Relaxed structures: Cmcm CrB(021) on C2/m AlNbO4(001)

5 cells of CrB(021) on 3 of AlNbO4(001), with [31-2] along [1-10]; the film is strained by −0.4% and −2.9% in the plane and +0.9% along its normal. The learned potential PET-MAD placed the film on the substrate, for up to three pairs of terminations. DFT then relaxed up to 6 Å on each side of the interface, with the rest of the substrate held and the rest of the film rigid, and the same atoms of each slab alone.

The interface (18 Al, 50 B, 50 Cr, 18 Nb and 72 O atoms), relaxed in r2SCAN+rVV10:
208
Lattice="1.8774 6.0536 0 -9.3872 6.0536 0 0 0 43.2" pbc="T T F"
O -1.879 2.042 7.007
O -7.511 8.096 7.007
O -3.756 8.096 7.007
O -3.755 4.274 7.14
O 0 4.274 7.14
O -5.632 10.327 7.14
O -5.632 5.829 7.263
O -1.877 5.829 7.263
O -7.51 11.882 7.263
Al -5.632 3.841 7.387
Al -1.877 3.841 7.387
Al -7.509 9.894 7.387
Nb -7.51 6.357 7.654
Nb -3.755 6.357 7.654
Nb -0.001 6.357 7.654
O -5.633 3.739 9.177
O -1.879 3.739 9.177
O -7.511 9.792 9.177
O -7.511 6.489 9.443
O -3.756 6.489 9.443
O -0.001 6.489 9.443
Nb -5.635 3.883 10.96
Nb -1.88 3.883 10.96
Nb -7.513 9.937 10.96
O -3.756 4.408 11.158
O -0.002 4.408 11.158
O -5.634 10.462 11.158
Al -7.51 6.345 11.293
Al -3.755 6.345 11.293
Al 0 6.345 11.293
O -1.879 2.115 11.548
O -5.632 6.001 11.516
O -1.877 6.001 11.516
O -7.511 8.168 11.548
O -3.756 8.168 11.548
O -7.509 12.054 11.516
O -5.632 4.049 13.242
O -1.877 4.049 13.242
O -7.51 10.103 13.242
O -7.51 6.227 13.274
O -3.755 6.227 13.274
O 0 6.227 13.274
Al -5.632 5.876 13.484
Al -1.877 5.876 13.484
Al -7.51 11.929 13.484
O 0 1.758 13.652
O -5.632 7.811 13.652
O -1.877 7.811 13.652
Nb -1.877 2.283 13.859
Nb -7.51 8.337 13.859
Nb -3.755 8.337 13.859
O -5.632 5.721 15.311
O -1.877 5.721 15.311
O -7.51 11.775 15.311
O -1.877 2.424 15.646
O -7.51 8.478 15.646
O -3.755 8.478 15.646
Nb -5.632 5.863 17.098
Nb -1.877 5.863 17.098
Nb -7.51 11.916 17.098
O -7.51 6.388 17.305
O -3.755 6.388 17.305
O 0 6.388 17.305
Al -1.877 2.27 17.473
Al -7.51 8.323 17.473
Al -3.755 8.323 17.473
O 0 1.919 17.683
O -5.632 4.097 17.714
O -1.877 4.097 17.714
O -5.632 7.973 17.683
O -1.877 7.973 17.683
O -7.51 10.15 17.714
O -1.881 2.151 19.432
O -5.627 6.016 19.417
O -1.886 6.038 19.381
O -7.515 8.199 19.428
O -7.504 12.082 19.395
O -3.747 8.188 19.475
Al -0.013 1.796 19.685
Al -5.636 7.837 19.712
O -3.751 3.716 19.823
O -0.016 3.76 19.783
Al -1.856 7.832 19.782
O -5.619 9.776 19.788
Nb -7.509 10.296 19.944
Nb -5.631 4.236 19.983
Nb -1.883 4.266 19.954
O -0.061 1.713 21.487
O -5.704 7.688 21.545
O -1.738 7.707 21.641
O -1.919 4.601 21.732
O -7.485 10.355 21.723
O -5.607 4.312 21.788
Nb 0.001 1.744 23.347
Al -1.461 4.51 23.394
Nb -5.734 7.741 23.378
Al -5.84 4.361 23.528
Nb -1.852 8.013 23.49
Al -7.438 10.333 23.491
O -1.754 2.699 23.576
O -3.837 7.763 23.609
O -8.998 6.002 23.718
O -7.633 8.487 23.747
O -5.656 9.795 23.667
O 0.204 4.446 23.782
O -6.319 6.009 23.84
O -4.156 3.896 24.058
O -1.964 6.062 24.128
Cr -1.222 2.443 25.599
Cr -2.746 4.863 25.611
Cr -8.959 6.151 25.636
Cr -4.015 7.436 25.621
Cr -5.529 9.78 25.67
Cr -0.068 4.636 25.834
Cr -6.445 5.957 25.839
Cr -7.953 8.34 25.821
Cr -4.909 3.555 25.922
Cr -1.528 7.032 25.871
B 0.379 6.559 26.448
B -5.988 7.862 26.359
B -7.503 10.265 26.366
B -3.058 2.936 26.529
B -4.562 5.49 26.491
B -0.131 1.416 27.079
B -1.649 3.832 27.067
B -3.128 6.256 27.095
B -4.614 8.679 27.12
B -6.119 11.107 27.095
Cr 0.331 3.326 27.843
Cr -6.049 4.549 27.901
Cr -1.179 5.722 27.881
Cr -7.539 6.973 27.867
Cr -2.677 8.166 27.902
Cr -6.486 9.227 28.042
Cr -1.966 1.936 28.078
Cr -3.479 4.386 28.109
Cr 1.414 5.584 28.064
Cr -4.98 6.819 28.08
B -0.052 1.434 28.867
B -1.558 3.847 28.868
B -3.062 6.279 28.881
B -4.576 8.707 28.89
B -6.071 11.125 28.874
B -0.119 4.705 29.438
B -6.506 5.93 29.446
B -1.617 7.124 29.448
B -8.002 8.345 29.437
B -5.004 3.501 29.453
Cr -3.074 2.983 30.242
Cr -4.581 5.41 30.243
Cr 0.31 6.612 30.241
Cr -6.082 7.829 30.246
Cr -7.58 10.244 30.238
Cr -0.49 2.832 30.425
Cr -1.992 5.253 30.425
Cr -8.375 6.464 30.425
Cr -3.493 7.674 30.425
Cr -4.995 10.096 30.425
B -4.956 3.521 31.22
B -0.075 4.732 31.22
B -6.458 5.943 31.22
B -1.577 7.154 31.22
B -7.96 8.364 31.22
B -2.028 1.948 31.78
B -3.53 4.369 31.78
B 1.351 5.58 31.78
B -5.032 6.79 31.78
B -6.534 9.212 31.78
Cr -0.116 1.424 32.558
Cr -1.618 3.845 32.558
Cr -3.12 6.267 32.558
Cr -4.622 8.688 32.558
Cr -6.124 11.11 32.558
Cr 0.976 3.701 32.747
Cr -5.407 4.911 32.747
Cr -0.526 6.122 32.747
Cr -6.909 7.333 32.747
Cr -2.028 8.543 32.747
B -1.99 1.965 33.572
B -3.492 4.387 33.572
B 1.389 5.597 33.572
B -4.994 6.808 33.572
B -6.496 9.229 33.572
B -0.579 2.803 34.109
B -2.08 5.225 34.109
B -8.464 6.435 34.109
B -3.582 7.646 34.109
B -5.084 10.068 34.109
Cr -5.039 3.501 34.855
Cr -0.157 4.712 34.855
Cr -6.541 5.923 34.855
Cr -1.659 7.133 34.855
Cr -8.043 8.344 34.855
Cr -0.924 0.937 35.103
Cr -2.426 3.359 35.103
Cr -3.928 5.78 35.103
Cr -5.43 8.202 35.103
Cr -6.932 10.623 35.103
B -0.445 2.879 35.857
B -1.947 5.3 35.857
B -8.33 6.511 35.857
B -3.449 7.722 35.857
B -4.951 10.143 35.857
B -3.901 2.537 36.193
B 0.98 3.747 36.193
B -5.403 4.958 36.193
B -0.522 6.169 36.193
B -6.905 7.379 36.193

The strained slab of Cmcm CrB(021) alone (50 B and 50 Cr atoms), relaxed in r2SCAN+rVV10:
100
Lattice="1.8774 6.0536 0 -9.3872 6.0536 0 0 0 24" pbc="T T F"
Cr -1.047 2.492 6.725
Cr -2.549 4.913 6.725
Cr -8.932 6.124 6.725
Cr -4.051 7.335 6.725
Cr -5.553 9.756 6.725
Cr -5.038 3.448 6.916
Cr -0.157 4.659 6.916
Cr -6.541 5.869 6.916
Cr -1.659 7.08 6.916
Cr -8.043 8.291 6.916
B -3.051 2.967 7.451
B -4.553 5.389 7.451
B 0.328 6.599 7.451
B -6.055 7.81 7.451
B -7.557 10.231 7.451
B -0.155 1.366 8.18
B -1.657 3.788 8.18
B -3.159 6.209 8.18
B -4.661 8.631 8.18
B -6.162 11.052 8.18
Cr 0.315 3.3 8.937
Cr -6.068 4.511 8.937
Cr -1.187 5.721 8.937
Cr -7.57 6.932 8.937
Cr -2.689 8.143 8.937
Cr -1.993 1.929 9.139
Cr -3.495 4.35 9.139
Cr 1.386 5.561 9.139
Cr -4.997 6.771 9.139
Cr -6.499 9.193 9.139
B -0.079 1.408 9.945
B -1.581 3.829 9.945
B -3.083 6.251 9.945
B -4.585 8.672 9.945
B -6.087 11.094 9.945
B -5.019 3.472 10.511
B -0.137 4.683 10.511
B -6.521 5.893 10.511
B -1.639 7.104 10.511
B -8.023 8.315 10.511
Cr -3.092 2.955 11.301
Cr -4.594 5.377 11.301
Cr 0.287 6.587 11.301
Cr -6.096 7.798 11.301
Cr -7.598 10.219 11.301
Cr -0.502 2.808 11.492
Cr -2.004 5.229 11.492
Cr -8.388 6.44 11.492
Cr -3.506 7.651 11.492
Cr -5.008 10.072 11.492
B -4.969 3.498 12.287
B -0.088 4.708 12.287
B -6.471 5.919 12.287
B -1.589 7.13 12.287
B -7.973 8.341 12.287
B -2.041 1.924 12.847
B -3.543 4.345 12.847
B 1.339 5.556 12.847
B -5.045 6.767 12.847
B -6.547 9.188 12.847
Cr -0.129 1.4 13.625
Cr -1.631 3.822 13.625
Cr -3.133 6.243 13.625
Cr -4.635 8.665 13.625
Cr -6.137 11.086 13.625
Cr 0.963 3.677 13.814
Cr -5.42 4.888 13.814
Cr -0.539 6.099 13.814
Cr -6.922 7.309 13.814
Cr -2.041 8.52 13.814
B -2.003 1.942 14.639
B -3.505 4.363 14.639
B 1.376 5.574 14.639
B -5.007 6.784 14.639
B -6.509 9.206 14.639
B -0.591 2.78 15.176
B -2.093 5.201 15.176
B -8.477 6.412 15.176
B -3.595 7.623 15.176
B -5.097 10.044 15.176
Cr -5.052 3.478 15.922
Cr -0.17 4.688 15.922
Cr -6.554 5.899 15.922
Cr -1.672 7.11 15.922
Cr -8.056 8.32 15.922
Cr -0.937 0.914 16.17
Cr -2.439 3.335 16.17
Cr -3.941 5.757 16.17
Cr -5.443 8.178 16.17
Cr -6.945 10.599 16.17
B -0.458 2.855 16.924
B -1.96 5.277 16.924
B -8.343 6.487 16.924
B -3.462 7.698 16.924
B -4.964 10.12 16.924
B 0.967 3.724 17.26
B -5.416 4.934 17.26
B -0.535 6.145 17.26
B -6.918 7.356 17.26
B -2.037 8.566 17.26

The interface (18 Al, 50 B, 50 Cr, 18 Nb and 72 O atoms), relaxed in r2SCAN+rVV10:
208
Lattice="1.8774 6.0536 0 -9.3872 6.0536 0 0 0 43.2" pbc="T T F"
O -1.879 2.042 7.076
O -7.511 8.096 7.076
O -3.756 8.096 7.076
O -3.755 4.274 7.209
O 0 4.274 7.209
O -5.632 10.327 7.209
O -5.632 5.829 7.332
O -1.877 5.829 7.332
O -7.51 11.882 7.332
Al -5.632 3.841 7.457
Al -1.877 3.841 7.457
Al -7.509 9.894 7.457
Nb -7.51 6.357 7.723
Nb -3.755 6.357 7.723
Nb -0.001 6.357 7.723
O -5.633 3.739 9.246
O -1.879 3.739 9.246
O -7.511 9.792 9.246
O -7.511 6.489 9.512
O -3.756 6.489 9.512
O -0.001 6.489 9.512
Nb -5.635 3.883 11.029
Nb -1.88 3.883 11.029
Nb -7.513 9.937 11.029
O -3.756 4.408 11.228
O -0.002 4.408 11.228
O -5.634 10.462 11.228
Al -7.51 6.345 11.363
Al -3.755 6.345 11.363
Al 0 6.345 11.363
O -1.879 2.115 11.617
O -5.632 6.001 11.585
O -1.877 6.001 11.585
O -7.511 8.168 11.617
O -3.756 8.168 11.617
O -7.509 12.054 11.585
O -5.632 4.049 13.312
O -1.877 4.049 13.312
O -7.51 6.227 13.343
O -3.755 6.227 13.343
O 0 6.227 13.343
O -7.51 10.103 13.312
Al -5.632 5.876 13.553
Al -1.877 5.876 13.553
Al -7.51 11.929 13.553
O 0 1.758 13.722
O -5.632 7.811 13.722
O -1.877 7.811 13.722
Nb -1.877 2.283 13.928
Nb -7.51 8.337 13.928
Nb -3.755 8.337 13.928
O -5.632 5.721 15.38
O -1.877 5.721 15.38
O -7.51 11.775 15.38
O -1.877 2.424 15.716
O -7.51 8.478 15.716
O -3.755 8.478 15.716
Nb -5.632 5.863 17.167
Nb -1.877 5.863 17.167
Nb -7.51 11.916 17.167
O -7.51 6.388 17.374
O -3.755 6.388 17.374
O 0 6.388 17.374
Al -1.877 2.27 17.542
Al -7.51 8.323 17.542
Al -3.755 8.323 17.542
O 0 1.919 17.752
O -5.632 4.097 17.784
O -1.877 4.097 17.784
O -5.632 7.973 17.752
O -1.877 7.973 17.752
O -7.51 10.15 17.784
O -1.895 2.141 19.527
O -5.637 6.03 19.464
O -1.861 6.032 19.51
O 1.847 6.028 19.453
O -3.741 8.213 19.495
O -7.498 8.185 19.554
Al -5.6 7.868 19.678
Al -1.894 7.865 19.741
O -3.795 3.774 19.804
O -5.59 9.802 19.85
Al -0.037 1.725 20.022
O -0.001 3.672 20.033
Nb -1.893 4.228 20.02
Nb -7.506 10.29 19.985
Nb -5.625 4.305 20.146
O -5.42 7.687 21.477
O -1.89 7.863 21.598
O -7.322 10.504 21.739
O -0.149 1.404 21.823
O -2.101 4.175 21.787
O -5.587 4.652 21.958
Nb -5.551 7.951 23.225
O -7.474 8.119 23.211
Al -7.754 10.05 23.348
O -0.066 3.637 23.424
Nb -1.928 7.766 23.405
Al -1.71 4.22 23.492
O -3.716 8.685 23.463
O -1.768 5.998 23.572
Nb 0.11 1.534 23.739
Al -5.315 4.434 23.777
O -1.92 2.142 23.948
O -5.994 9.831 23.904
O 1.459 5.647 24.001
O -3.509 4.066 24.065
O -4.996 6.275 24.076
B -6.05 9.54 25.327
B -1.687 2.094 25.404
B -4.572 6.722 25.408
B -7.598 11.766 25.377
B -3.18 4.402 25.468
B -0.194 2.865 25.936
B -8.092 6.591 25.888
B -3.169 7.659 25.908
B -1.742 5.303 25.995
B -4.596 10.194 25.959
Cr -7.629 8.484 26.655
Cr -4.632 3.599 26.791
Cr 0.239 4.84 26.781
Cr -6.116 6.04 26.783
Cr -1.251 7.22 26.765
Cr -5.038 8.298 26.759
Cr -0.556 1.032 26.913
Cr -1.993 3.452 26.92
Cr -6.511 10.769 26.886
Cr -3.517 5.847 26.95
B -0.088 2.936 27.688
B -1.619 5.352 27.738
B -7.998 6.619 27.658
B -3.132 7.774 27.683
B -4.626 10.195 27.709
B -6.566 7.458 28.224
B -8.05 9.844 28.235
B -3.57 2.565 28.262
B -5.073 4.995 28.274
B -0.189 6.205 28.277
Cr -1.642 2.057 29.065
Cr -3.156 4.475 29.087
Cr 1.736 5.703 29.059
Cr -4.653 6.907 29.069
Cr -6.146 9.332 29.067
Cr -0.546 4.321 29.249
Cr -6.942 5.559 29.232
Cr -8.435 7.971 29.234
Cr -2.063 6.752 29.26
Cr -3.557 9.169 29.261
B -3.516 2.599 30.04
B -5.028 5.028 30.045
B -0.136 6.234 30.043
B -6.522 7.454 30.026
B -8.017 9.871 30.027
B -0.588 1.03 30.609
B -2.09 3.452 30.609
B -3.592 5.873 30.609
B -5.094 8.294 30.609
B -6.596 10.716 30.609
Cr -0.175 2.931 31.404
Cr -1.677 5.353 31.404
Cr -8.06 6.563 31.404
Cr -3.179 7.774 31.404
Cr -4.681 10.195 31.404
Cr -3.964 3.99 31.593
Cr 0.918 5.201 31.593
Cr -5.466 6.411 31.593
Cr -0.584 7.622 31.593
Cr -6.968 8.833 31.593
B -0.548 1.05 32.379
B -2.05 3.471 32.379
B -3.552 5.893 32.379
B -5.054 8.314 32.379
B -6.556 10.736 32.379
B -0.608 4.324 32.939
B -6.992 5.535 32.939
B -2.11 6.746 32.939
B -8.494 7.957 32.939
B -3.612 9.167 32.939
Cr -3.585 2.591 33.746
Cr -5.086 5.012 33.746
Cr -0.205 6.223 33.746
Cr -6.588 7.434 33.746
Cr -8.09 9.855 33.746
Cr -1.014 2.424 33.944
Cr -2.516 4.846 33.944
Cr -8.9 6.056 33.944
Cr -4.018 7.267 33.944
Cr -5.52 9.689 33.944
B -0.55 4.357 34.7
B -6.934 5.568 34.7
B -2.053 6.779 34.7
B -8.436 7.989 34.7
B -3.554 9.2 34.7
B -4.052 3.96 35.444
B 0.83 5.171 35.444
B -5.554 6.382 35.444
B -0.672 7.592 35.444
B -7.056 8.803 35.444
Cr -0.571 1.058 35.943
Cr -2.073 3.479 35.943
Cr -3.575 5.9 35.943
Cr -5.077 8.322 35.943
Cr -6.579 10.743 35.943
Cr 0.332 3.225 36.158
Cr -6.051 4.436 36.158
Cr -1.17 5.647 36.158
Cr -7.553 6.857 36.158
Cr -2.672 8.068 36.158

The strained slab of Cmcm CrB(021) alone (50 B and 50 Cr atoms), relaxed in r2SCAN+rVV10:
100
Lattice="1.8774 6.0536 0 -9.3872 6.0536 0 0 0 24" pbc="T T F"
B -1.657 1.986 6.684
B -3.159 4.407 6.684
B 1.722 5.618 6.684
B -4.661 6.829 6.684
B -6.163 9.25 6.684
B -0.238 2.852 7.024
B -1.74 5.273 7.024
B -8.123 6.484 7.024
B -3.242 7.695 7.024
B -4.744 10.116 7.024
Cr -4.621 3.583 7.793
Cr 0.261 4.794 7.793
Cr -6.123 6.004 7.794
Cr -1.241 7.215 7.794
Cr -7.625 8.426 7.794
Cr -0.505 1.028 8.045
Cr -2.007 3.449 8.044
Cr -3.509 5.871 8.044
Cr -5.011 8.292 8.044
Cr -6.513 10.714 8.044
B -0.085 2.934 8.793
B -1.586 5.356 8.793
B -7.97 6.566 8.793
B -3.088 7.777 8.793
B -4.59 10.199 8.793
B -3.556 2.56 9.341
B -5.058 4.981 9.341
B -0.177 6.192 9.341
B -6.56 7.403 9.341
B -8.062 9.824 9.341
Cr -1.637 2.042 10.18
Cr -3.139 4.464 10.18
Cr 1.742 5.674 10.18
Cr -4.641 6.885 10.18
Cr -6.143 9.307 10.18
Cr -0.552 4.31 10.353
Cr -6.935 5.52 10.353
Cr -2.054 6.731 10.353
Cr -8.437 7.942 10.353
Cr -3.556 9.152 10.353
B -3.517 2.581 11.137
B -5.019 5.002 11.137
B -0.138 6.213 11.137
B -6.521 7.424 11.137
B -8.023 9.845 11.137
B -0.592 1.005 11.713
B -2.094 3.426 11.713
B -3.596 5.848 11.713
B -5.098 8.269 11.713
B -6.6 10.69 11.713
Cr -0.179 2.906 12.508
Cr -1.681 5.327 12.508
Cr -8.065 6.538 12.508
Cr -3.183 7.749 12.508
Cr -4.685 10.17 12.508
Cr -3.968 3.965 12.697
Cr 0.914 5.175 12.697
Cr -5.47 6.386 12.697
Cr -0.588 7.597 12.697
Cr -6.972 8.807 12.697
B -0.552 1.024 13.483
B -2.054 3.446 13.483
B -3.556 5.867 13.483
B -5.058 8.289 13.483
B -6.56 10.71 13.483
B -0.613 4.299 14.043
B -6.996 5.51 14.043
B -2.115 6.72 14.043
B -8.498 7.931 14.043
B -3.616 9.142 14.043
Cr -3.589 2.565 14.851
Cr -5.091 4.987 14.851
Cr -0.209 6.198 14.851
Cr -6.593 7.408 14.851
Cr -8.094 9.83 14.851
Cr -1.019 2.399 15.049
Cr -2.52 4.82 15.049
Cr -8.904 6.031 15.049
Cr -4.022 7.242 15.049
Cr -5.524 9.663 15.049
B -0.555 4.332 15.805
B -6.938 5.543 15.805
B -2.057 6.753 15.805
B -8.44 7.964 15.805
B -3.559 9.175 15.805
B -4.056 3.935 16.549
B 0.826 5.146 16.549
B -5.558 6.356 16.549
B -0.677 7.567 16.549
B -7.06 8.778 16.549
Cr -0.575 1.032 17.047
Cr -2.077 3.454 17.047
Cr -3.579 5.875 17.047
Cr -5.081 8.296 17.047
Cr -6.583 10.718 17.047
Cr 0.328 3.2 17.262
Cr -6.055 4.411 17.262
Cr -1.174 5.621 17.262
Cr -7.557 6.832 17.262
Cr -2.676 8.043 17.262

The interface (18 Al, 50 B, 50 Cr, 18 Nb and 72 O atoms), relaxed in r2SCAN+rVV10:
208
Lattice="1.8774 6.0536 0 -9.3872 6.0536 0 0 0 43.2" pbc="T T F"
O -1.879 2.042 6.963
O -7.511 8.096 6.963
O -3.756 8.096 6.963
O -3.755 4.274 7.097
O 0 4.274 7.097
O -5.632 10.327 7.097
O -5.632 5.829 7.22
O -1.877 5.829 7.22
O -7.51 11.882 7.22
Al -5.632 3.841 7.344
Al -1.877 3.841 7.344
Al -7.509 9.894 7.344
Nb -7.51 6.357 7.611
Nb -3.755 6.357 7.611
Nb -0.001 6.357 7.611
O -5.633 3.739 9.134
O -1.879 3.739 9.134
O -7.511 9.792 9.134
O -7.511 6.489 9.399
O -3.756 6.489 9.399
O -0.001 6.489 9.399
Nb -5.635 3.883 10.917
Nb -1.88 3.883 10.917
Nb -7.513 9.937 10.917
O -3.756 4.408 11.115
O -0.002 4.408 11.115
O -5.634 10.462 11.115
Al -7.51 6.345 11.25
Al -3.755 6.345 11.25
Al 0 6.345 11.25
O -1.879 2.115 11.505
O -5.632 6.001 11.473
O -1.877 6.001 11.473
O -7.511 8.168 11.505
O -3.756 8.168 11.505
O -7.509 12.054 11.473
O -5.632 4.049 13.199
O -1.877 4.049 13.199
O -7.51 6.227 13.231
O -3.755 6.227 13.231
O 0 6.227 13.231
O -7.51 10.103 13.199
Al -5.632 5.876 13.441
Al -1.877 5.876 13.441
Al -7.51 11.929 13.441
O 0 1.758 13.609
O -5.632 7.811 13.609
O -1.877 7.811 13.609
Nb -1.877 2.283 13.816
Nb -7.51 8.337 13.816
Nb -3.755 8.337 13.816
O -5.632 5.721 15.267
O -1.877 5.721 15.267
O -7.51 11.775 15.267
O -1.877 2.424 15.603
O -7.51 8.478 15.603
O -3.755 8.478 15.603
Nb -5.632 5.863 17.055
Nb -1.877 5.863 17.055
Nb -7.51 11.916 17.055
O -7.51 6.388 17.261
O -3.755 6.388 17.261
O 0 6.388 17.261
Al -1.877 2.27 17.429
Al -7.51 8.323 17.429
Al -3.755 8.323 17.429
O 0 1.919 17.64
O -5.632 7.973 17.64
O -1.877 7.973 17.64
O -5.632 4.097 17.671
O -1.877 4.097 17.671
O -7.51 10.15 17.671
O -5.611 6.048 19.335
O -1.879 6.001 19.289
O -1.867 2.139 19.415
O -7.495 8.216 19.395
O -3.777 8.215 19.386
O -7.506 12.085 19.4
Al 0.04 1.808 19.644
Al -1.901 7.815 19.64
Al -5.647 7.87 19.625
O 0.034 3.751 19.738
O -5.652 9.811 19.778
O -3.756 3.689 19.865
Nb -1.864 4.237 19.909
Nb -5.638 4.274 19.922
Nb -7.51 10.343 20.055
O -2.084 7.379 21.396
O 0.186 1.736 21.475
O -5.681 7.785 21.5
O -1.721 4.364 21.686
O -5.734 4.575 21.673
O -7.498 10.591 21.864
O -1.987 2.04 23.064
O -3.992 3.481 23.151
Nb -2.03 7.383 23.221
Nb -0.083 1.853 23.276
Al -2.281 3.921 23.316
Nb -5.654 7.937 23.307
Al -5.531 4.348 23.43
O -7.609 8.725 23.65
O -5.4 9.91 23.704
Al -7.106 10.588 23.688
O -6.016 6.07 23.806
O -3.855 7.783 23.82
O -2.392 5.602 23.862
O -8.775 6.29 23.889
O -0.543 3.81 24.123
B 0.157 4.717 25.079
B -6.339 6.251 25.204
B -7.742 8.619 25.174
B -4.903 3.811 25.467
B -1.462 7.472 25.46
Cr -2.053 5.508 26.004
Cr -8.397 6.608 25.955
Cr -3.516 7.883 26.013
Cr -5.02 10.224 26.016
Cr -0.547 2.951 26.053
Cr 0.26 6.78 26.258
Cr -7.627 10.39 26.315
Cr -3.131 3.185 26.37
Cr -4.609 5.571 26.363
Cr -6.113 7.968 26.351
B -0.162 4.88 26.877
B -6.536 6.066 26.957
B -8.023 8.492 26.965
B -5.031 3.682 27.109
B -1.625 7.33 27.097
B -0.027 1.597 27.541
B -7.94 5.254 27.546
B -1.542 4.079 27.555
B -3.051 6.488 27.576
B -4.569 8.892 27.591
Cr 1.399 5.773 28.331
Cr -1.947 2.149 28.355
Cr -3.457 4.585 28.368
Cr -4.982 6.985 28.37
Cr -6.494 9.399 28.376
Cr 0.317 3.503 28.531
Cr -6.092 4.72 28.587
Cr -1.18 5.917 28.58
Cr -7.565 7.123 28.56
Cr -2.702 8.345 28.613
B -0.086 1.6 29.348
B -1.585 4.023 29.354
B -7.995 5.234 29.352
B -3.099 6.445 29.372
B -4.616 8.868 29.375
B -3.019 3.177 29.926
B -4.535 5.598 29.934
B 0.355 6.809 29.92
B -6.043 8.017 29.932
B -7.543 10.442 29.92
Cr -4.948 3.692 30.724
Cr -0.066 4.903 30.724
Cr -6.45 6.114 30.724
Cr -1.568 7.324 30.724
Cr -7.952 8.535 30.724
Cr -1.159 2.633 30.913
Cr -2.661 5.055 30.913
Cr -9.045 6.265 30.913
Cr -4.163 7.476 30.913
Cr -5.665 9.897 30.913
B -3.071 3.152 31.704
B -4.573 5.574 31.704
B 0.309 6.785 31.704
B -6.075 7.995 31.704
B -7.577 10.417 31.704
B 0.384 3.519 32.265
B -5.999 4.729 32.265
B -1.118 5.94 32.265
B -7.501 7.151 32.265
B -2.62 8.361 32.265
Cr -0.027 1.618 33.038
Cr -1.529 4.04 33.038
Cr -7.912 5.251 33.038
Cr -3.031 6.461 33.038
Cr -4.533 8.883 33.038
Cr -2.625 1.763 33.254
Cr -4.127 4.184 33.254
Cr 0.754 5.395 33.254
Cr -5.629 6.606 33.254
Cr -7.131 9.027 33.254
B 0.332 3.492 34.043
B -6.051 4.703 34.043
B -1.17 5.914 34.043
B -7.553 7.124 34.043
B -2.672 8.335 34.043
B -1.103 2.638 34.569
B -2.605 5.059 34.569
B -8.988 6.27 34.569
B -4.107 7.481 34.569
B -5.609 9.902 34.569
Cr -2.987 3.167 35.378
Cr -4.489 5.588 35.378
Cr 0.392 6.799 35.378
Cr -5.991 8.01 35.378
Cr -7.493 10.431 35.378
Cr -0.721 4.531 35.559
Cr -7.104 5.742 35.559
Cr -2.223 6.952 35.559
Cr -8.606 8.163 35.559
Cr -3.725 9.374 35.559
B -1.169 2.598 36.285
B -2.671 5.019 36.285
B -9.054 6.23 36.285
B -4.173 7.441 36.285
B -5.675 9.862 36.285

The strained slab of Cmcm CrB(021) alone (50 B and 50 Cr atoms), relaxed in r2SCAN+rVV10:
100
Lattice="1.8774 6.0536 0 -9.3872 6.0536 0 0 0 24" pbc="T T F"
B -4.902 3.736 6.515
B -0.021 4.947 6.515
B -6.404 6.158 6.515
B -1.523 7.369 6.514
B -7.906 8.579 6.515
Cr -0.465 3.022 7.246
Cr -1.967 5.443 7.246
Cr -8.35 6.654 7.246
Cr -3.469 7.865 7.246
Cr -4.971 10.286 7.246
Cr -3.095 3.165 7.422
Cr -4.597 5.586 7.422
Cr 0.285 6.797 7.422
Cr -6.099 8.008 7.422
Cr -7.601 10.429 7.422
B -4.978 3.695 8.231
B -0.097 4.906 8.231
B -6.48 6.117 8.231
B -1.599 7.327 8.231
B -7.982 8.538 8.231
B -0.027 1.628 8.761
B -1.529 4.049 8.761
B -7.912 5.26 8.761
B -3.031 6.47 8.761
B -4.533 8.892 8.761
Cr -1.944 2.146 9.537
Cr -3.446 4.567 9.537
Cr 1.436 5.778 9.537
Cr -4.948 6.988 9.537
Cr -6.45 9.41 9.537
Cr 0.33 3.502 9.766
Cr -6.053 4.712 9.766
Cr -1.172 5.923 9.766
Cr -7.555 7.134 9.766
Cr -2.674 8.345 9.766
B -0.079 1.601 10.542
B -1.581 4.022 10.542
B -7.964 5.233 10.542
B -3.083 6.444 10.542
B -4.584 8.865 10.542
B -3.008 3.178 11.107
B -4.51 5.599 11.107
B 0.372 6.81 11.107
B -6.011 8.021 11.107
B -7.513 10.442 11.107
Cr -4.925 3.695 11.905
Cr -0.044 4.906 11.905
Cr -6.427 6.117 11.905
Cr -1.546 7.327 11.905
Cr -7.929 8.538 11.905
Cr -1.136 2.636 12.095
Cr -2.638 5.058 12.095
Cr -9.022 6.268 12.095
Cr -4.14 7.479 12.095
Cr -5.642 9.9 12.095
B -3.048 3.155 12.886
B -4.55 5.577 12.886
B 0.332 6.788 12.886
B -6.052 7.998 12.886
B -7.554 10.42 12.886
B 0.407 3.522 13.446
B -5.976 4.732 13.446
B -1.095 5.943 13.446
B -7.478 7.154 13.446
B -2.597 8.364 13.446
Cr -0.004 1.621 14.219
Cr -1.506 4.043 14.219
Cr -7.889 5.254 14.219
Cr -3.008 6.464 14.219
Cr -4.51 8.886 14.219
Cr -2.602 1.766 14.435
Cr -4.104 4.187 14.435
Cr 0.777 5.398 14.435
Cr -5.606 6.609 14.435
Cr -7.108 9.03 14.435
B 0.355 3.495 15.224
B -6.028 4.706 15.224
B -1.147 5.917 15.224
B -7.53 7.127 15.224
B -2.649 8.338 15.224
B -1.08 2.641 15.75
B -2.582 5.062 15.75
B -8.965 6.273 15.75
B -4.084 7.484 15.75
B -5.586 9.905 15.75
Cr -2.964 3.17 16.559
Cr -4.466 5.591 16.559
Cr 0.415 6.802 16.559
Cr -5.968 8.013 16.559
Cr -7.47 10.434 16.559
Cr -0.698 4.534 16.74
Cr -7.081 5.745 16.74
Cr -2.2 6.955 16.74
Cr -8.583 8.166 16.74
Cr -3.702 9.377 16.74
B -1.146 2.601 17.467
B -2.648 5.022 17.467
B -9.031 6.233 17.467
B -4.15 7.444 17.467
B -5.652 9.865 17.467
